Relaxed surfaces of FeNi2Te (Amm2)

Miller indices refer to the conventional cell with roughly a = 11.2 Å, b = 3.8 Å, c = 34.9 Å. A slab's termination, or an adsorbate's site, needn't be the most stable one. Unless it was free, the lattice is the bulk crystal's, which may come from another functional.

A (001) slab (12 Fe, 24 Ni and 12 Te atoms, net moment 39.6 μB), relaxed in r2SCAN with the first 17 atoms held:
48
Lattice="3.7422 0 0 0 11.1071 0 0 0 29.3421" pbc="T T F"
Fe 0 5.554 12.333
Fe 0 1.705 12.431
Fe 1.871 3.588 12.38
Fe 1.871 7.519 12.38
Fe 0 9.402 12.431
Fe 1.871 0 12.479
Ni 1.871 5.554 13.924
Ni 0 3.701 13.966
Ni 0 7.406 13.966
Ni 1.871 1.835 14.094
Ni 1.871 9.272 14.094
Ni 0 0 14.215
Ni 1.871 3.669 15.788
Ni 1.871 7.438 15.788
Te 0 1.873 15.911
Te 0 5.554 15.909
Te 0 9.234 15.911
Te 0 0 7.152
Te 0 3.759 7.353
Te 0 7.348 7.353
Ni 1.871 0 8.842
Ni 0 1.821 8.928
Ni 0 9.286 8.928
Ni 1.871 3.686 9.079
Ni 1.871 7.421 9.079
Ni 0 5.554 9.155
Fe 0 0 10.58
Fe 1.871 1.704 10.589
Fe 1.871 9.404 10.589
Fe 0 3.576 10.672
Fe 1.871 5.554 10.694
Fe 0 7.531 10.672
Te 1.871 0 18.4
Ni 0 1.918 18.508
Te 1.871 3.736 18.463
Te 1.871 7.371 18.463
Ni 0 9.189 18.508
Ni 0 5.554 18.745
Ni 0 0 20.181
Ni 1.871 1.872 20.251
Ni 1.871 9.235 20.251
Ni 0 3.634 20.422
Ni 1.871 5.554 20.403
Ni 0 7.473 20.422
Ni 1.871 0 21.847
Te 0 5.554 22.032
Te 0 1.769 22.138
Te 0 9.339 22.138
